Relaxed crystal structures

TlSbSe2 (P21/m), relaxed in r2SCAN+rVV10:
{"group": "P2_1/m", "cell": {"a": 6.624, "b": 4.144, "c": 8.739, "beta": 110.43}, "sites": [["Tl", "2e", 0.0847, 0.25, 0.2907], ["Sb", "2e", 0.5092, 0.25, 0.795], ["Se", "2e", 0.2457, 0.25, 0.9551], ["Se", "2e", 0.7027, 0.25, 0.4089]]}

TlSbSe2 (Cm), relaxed in r2SCAN+rVV10:
{"group": "Cm", "cell": {"a": 12.545, "b": 4.129, "c": 4.539, "beta": 91.58}, "sites": [["Tl", "2a", 0.385, 0.5, 0.79], ["Sb", "2a", 0.1342, 0, 0.3326], ["Se", "2a", 0.3308, 0, 0.2798], ["Se", "2a", 0.1168, 0.5, 0.7236]]}

TlBiSe2 (R3m), relaxed in r2SCAN+rVV10:
{"group": "R3m", "cell": {"a": 4.193, "c": 23.431}, "sites": [["Tl", "3a", 0, 0, 0.169], ["Bi", "3a", 0, 0, -0.0021], ["Se", "3a", 0, 0, 0.4016], ["Se", "3a", 0, 0, 0.591]]}

TlSbSe2 (R3m), relaxed in r2SCAN+rVV10:
{"group": "R3m", "cell": {"a": 4.106, "c": 23.37}, "sites": [["Tl", "3a", 0, 0, 0.1705], ["Sb", "3a", 0, 0, -0.0013], ["Se", "3a", 0, 0, 0.4003], ["Se", "3a", 0, 0, 0.593]]}

TlSbSe2 (P63mc), relaxed in r2SCAN+rVV10:
{"group": "P6_3mc", "cell": {"a": 4.114, "c": 15.511}, "sites": [["Tl", "2b", "1/3", "2/3", 0.257], ["Sb", "2b", "1/3", "2/3", 0.0003], ["Se", "2b", "1/3", "2/3", 0.6035], ["Se", "2a", 0, 0, 0.3919]]}

TlYSe2 (R3m), relaxed in r2SCAN:
{"group": "R3m", "cell": {"a": 4.152, "c": 23.584}, "sites": [["Tl", "3a", 0, 0, 0.1714], ["Y", "3a", 0, 0, 0.0021], ["Se", "3a", 0, 0, 0.4027], ["Se", "3a", 0, 0, 0.6009]]}

TlSbSe2 (P1), relaxed in r2SCAN+rVV10:
{"group": "P1", "cell": {"a": 6.282, "b": 6.4, "c": 6.424, "alpha": 105.68, "beta": 77.88, "gamma": 84.93}, "sites": [["Tl", "1a", 0.448, 0.582, 0.287], ["Tl", "1a", 0.0851, 0.4189, 0.6992], ["Sb", "1a", 1.0108, 0.1355, 0.2036], ["Sb", "1a", 0.6216, 1.0015, 0.74], ["Se", "1a", 0.447, 0.0414, 0.1618], ["Se", "1a", 0.038, 0.9315, 0.7783], ["Se", "1a", 0.9616, 0.5291, 0.195], ["Se", "1a", 0.569, 0.3991, 0.7553]]}

TlBiSe2 (P3m1), relaxed in r2SCAN+rVV10:
{"group": "P3m1", "cell": {"a": 4.218, "c": 15.363}, "sites": [["Tl", "1a", 0, 0, 0.2603], ["Tl", "1b", "1/3", "2/3", 0.7568], ["Bi", "1a", 0, 0, 0.0028], ["Bi", "1c", "2/3", "1/3", 0.5072], ["Se", "1b", "1/3", "2/3", 0.1105], ["Se", "1b", "1/3", "2/3", 0.3974], ["Se", "1a", 0, 0, 0.6142], ["Se", "1c", "2/3", "1/3", 0.8924]]}
